Relaxed point defects in CaCoNiSi2 (I-4m2)

Each is one defect in a periodic cell, named by the atoms that it adds and removes. Nearby atoms may have rearranged, and its site needn't be the most stable one. Unless it was free, the lattice is the bulk crystal's, which may come from another functional.

One Ca vacancy (Ca11Co12Ni12Si24), relaxed in r2SCAN:
59
Lattice="0 0 -9.7669 -7.8571 7.8571 0 9.821 1.9639 4.8835" pbc="T T T"
Si -1.934 1.933 -8.501
Si -5.923 5.923 -8.501
Co -0.001 1.955 -7.315
Ni -1.961 3.917 -7.337
Co -3.94 5.896 -7.336
Co 0.003 5.907 -7.313
Ni -5.903 7.856 -7.313
Ni -1.95 7.859 -7.313
Si 0 0 -6.156
Si -3.929 3.929 -6.18
Si 0.001 3.928 -6.175
Si 3.926 3.925 -6.173
Si -3.928 7.858 -6.173
Si 0.033 7.89 -6.148
Ca -1.972 1.972 -4.883
Ca 1.97 1.97 -4.884
Ca 5.899 1.964 -4.883
Ca -5.885 5.885 -4.883
Ca -1.957 5.9 -4.884
Ca 1.964 5.899 -4.884
Si 0 0 -3.611
Si -3.929 3.929 -3.587
Si 0.001 3.929 -3.594
Si 3.925 3.926 -3.594
Si -3.929 7.858 -3.592
Si 0.033 7.889 -3.619
Ni 0 1.954 -2.454
Co 5.904 3.925 -2.453
Ni 0.002 5.907 -2.454
Ni 3.925 5.904 -2.453
Co -5.903 7.856 -2.452
Co -1.95 7.86 -2.454
Ni 3.914 1.962 -2.43
Ni 7.867 1.964 -2.43
Co -1.961 3.917 -2.431
Co 1.961 3.914 -2.43
Ni -3.94 5.896 -2.43
Co 1.965 7.867 -2.432
Si -1.933 1.934 -1.266
Si 1.932 1.931 -1.265
Si 5.892 1.963 -1.289
Si -5.923 5.923 -1.266
Si -1.962 5.896 -1.289
Si 1.963 5.893 -1.291
Ca -3.929 3.929 0
Ca 0 3.922 0
Ca 3.921 3.921 0
Ca -3.935 7.857 0
Ca -0.006 7.851 0
Si 1.931 1.931 1.265
Si 5.893 1.963 1.291
Si -1.961 5.895 1.289
Si 1.963 5.892 1.289
Co 3.914 1.961 2.43
Co 7.866 1.965 2.431
Ni 1.962 3.914 2.43
Ni 1.965 7.867 2.43
Ni 5.904 3.925 2.453
Co 3.925 5.904 2.452

One Co vacancy (Ca12Co11Ni12Si24, net moment 1.9 μB), relaxed in r2SCAN:
59
Lattice="0 0 -9.7669 -7.8571 7.8571 0 9.821 1.9639 4.8835" pbc="T T T"
Ca -3.917 3.92 -9.754
Ca -0.002 0.009 -9.73
Si -1.93 1.964 -8.353
Co 3.942 1.968 -7.305
Ni -2.011 3.975 -7.325
Co -3.929 5.893 -7.325
Ni -5.846 7.811 -7.325
Si -0.001 0.034 -6.297
Si 0.001 3.894 -6.297
Si 3.951 3.943 -6.165
Si -3.91 7.852 -6.159
Si 0.008 7.862 -6.17
Ca -1.955 1.963 -4.92
Ca 1.955 1.966 -4.92
Ca 5.905 1.97 -4.864
Ca -5.902 5.904 -4.897
Ca -1.955 5.881 -4.897
Ca 1.958 5.88 -4.903
Si -0.001 0.022 -3.623
Si -3.919 3.926 -3.601
Si 0.001 3.907 -3.623
Si 3.923 3.92 -3.597
Si -0.015 7.835 -3.602
Si 3.934 7.838 -3.607
Si -3.938 7.859 -3.601
Ni -0.004 5.867 -2.451
Co 1.96 7.843 -2.462
Ni 7.808 1.915 -2.442
Ni 0 1.964 -2.442
Ni 3.903 1.96 -2.433
Co -1.952 3.916 -2.442
Co 1.952 3.916 -2.442
Co 5.879 3.925 -2.421
Ni -3.929 5.893 -2.442
Ni 3.919 5.883 -2.442
Co -1.986 7.835 -2.442
Co -5.906 7.87 -2.442
Si 5.87 1.95 -1.281
Si -1.943 1.963 -1.26
Si 1.942 1.965 -1.26
Si -5.895 5.902 -1.282
Si -1.962 5.883 -1.282
Si 1.955 5.887 -1.287
Si 5.874 5.898 -1.276
Ca 0.002 3.92 0.036
Ca 3.915 3.922 0.019
Ca -3.94 7.866 0.013
Ca 0.006 7.87 -0.019
Si 5.898 1.973 1.287
Si -1.97 5.911 1.276
Si 1.978 5.915 1.281
Si 1.93 1.965 1.414
Co 7.869 1.976 2.442
Ni 2.013 3.977 2.442
Co 0.004 5.906 2.421
Co 3.95 5.914 2.442
Ni -1.955 7.867 2.442
Ni 1.968 7.882 2.433
Ni 5.918 3.933 2.451

One Ni vacancy (Ca12Co12Ni11Si24, net moment 0.3 μB), relaxed in r2SCAN:
59
Lattice="0 0 -9.7669 -7.8571 7.8571 0 9.821 1.9639 4.8835" pbc="T T T"
Si -1.943 1.964 -8.498
Si -5.894 5.9 -8.485
Co 0 1.964 -7.325
Ni -1.954 3.918 -7.325
Ni 1.955 3.919 -7.325
Co -3.929 5.893 -7.325
Co -0.004 5.872 -7.312
Ni -1.979 7.842 -7.325
Ni -5.903 7.867 -7.325
Si 0 0.021 -6.152
Si -3.921 3.927 -6.165
Si 0 3.907 -6.152
Si 3.927 3.92 -6.174
Si -3.936 7.858 -6.165
Si -0.011 7.831 -6.15
Ca -1.958 1.964 -4.857
Ca 1.957 1.964 -4.857
Ca 5.914 1.978 -4.905
Ca -5.909 5.913 -4.868
Ca -1.948 5.873 -4.868
Ca 1.95 5.871 -4.862
Si 3.954 3.939 -3.617
Si -3.904 7.853 -3.618
Si 0.008 7.858 -3.593
Si -0.001 0.091 -3.4
Si 0.001 3.838 -3.4
Ni 3.934 1.968 -2.467
Co 5.913 3.932 -2.455
Ni 7.866 1.974 -2.442
Co -2.021 3.985 -2.442
Co 2.024 3.988 -2.442
Ni -3.929 5.893 -2.442
Ni 0.004 5.898 -2.417
Ni 3.943 5.907 -2.442
Co -5.836 7.8 -2.442
Co -1.955 7.866 -2.442
Co 1.968 7.878 -2.429
Si -1.874 1.963 -1.484
Si 1.874 1.965 -1.484
Si 5.894 1.973 -1.291
Si -1.968 5.917 -1.266
Si 1.975 5.918 -1.266
Ca 0 0.007 -0.027
Ca -3.909 3.912 -0.015
Ca 0 3.922 -0.027
Ca 3.907 3.915 -0.022
Ca -3.949 7.873 -0.015
Ca 0.014 7.878 0.022
Si 1.943 1.964 1.269
Si 5.867 1.953 1.266
Si -1.963 5.885 1.282
Si 1.955 5.891 1.291
Si 5.868 5.896 1.266
Co 7.797 1.904 2.442
Co 3.908 1.96 2.429
Ni 5.887 3.924 2.417
Co 3.919 5.883 2.442
Ni 1.96 7.851 2.467
Si 3.932 7.833 3.618

One Si vacancy (Ca12Co12Ni12Si23), relaxed in r2SCAN:
59
Lattice="0 0 -9.7669 -7.8571 7.8571 0 9.821 1.9639 4.8835" pbc="T T T"
Ca 0 0 -9.754
Ca -3.929 3.928 -9.761
Si -5.883 5.891 -8.469
Co -0.007 2.019 -7.378
Ni -5.862 7.851 -7.37
Co 3.929 1.975 -7.317
Ni -1.976 3.936 -7.316
Ni 1.969 3.936 -7.319
Co -3.927 5.88 -7.313
Si -0.001 3.934 -6.165
Si 3.93 3.934 -6.158
Si -3.94 7.856 -6.179
Si -3.929 3.929 -6.138
Si -0.011 7.852 -6.149
Ca 1.918 1.918 -4.909
Ca 5.889 1.963 -4.868
Ca -5.939 5.941 -4.905
Ca -1.964 5.896 -4.878
Ca 1.965 5.891 -4.862
Si -3.929 3.928 -3.604
Si -0.002 3.93 -3.608
Si 3.927 3.922 -3.596
Si 7.847 3.93 -3.586
Si -3.921 7.854 -3.607
Si -0.002 7.861 -3.576
Si 0 0 -3.435
Ni 7.826 1.969 -2.486
Co 1.97 7.801 -2.495
Ni 0 1.996 -2.402
Ni 3.933 1.96 -2.441
Co -1.963 3.926 -2.441
Co 1.961 3.92 -2.441
Co 5.891 3.941 -2.43
Ni -3.929 5.892 -2.441
Ni -0.005 5.885 -2.435
Ni 3.939 5.885 -2.432
Co -1.965 7.846 -2.433
Co -5.864 7.855 -2.406
Si 1.975 1.969 -1.265
Si 5.904 1.965 -1.295
Si -5.882 5.884 -1.265
Si -1.966 5.887 -1.275
Si 1.965 5.886 -1.281
Ca -0.002 3.93 0.021
Ca 3.928 3.925 0.006
Ca 7.903 3.88 -0.021
Ca -3.925 7.858 0.015
Ca 0.046 7.903 -0.025
Si 1.966 1.96 1.308
Si 5.884 1.966 1.277
Si -1.964 5.899 1.287
Si 1.966 5.891 1.275
Ni 5.893 3.929 2.443
Co 0.002 5.901 2.443
Co 3.927 5.895 2.443
Ni -1.969 7.861 2.442
Co 7.828 1.966 2.477
Ni 1.964 7.825 2.482
Si 7.846 3.937 3.618
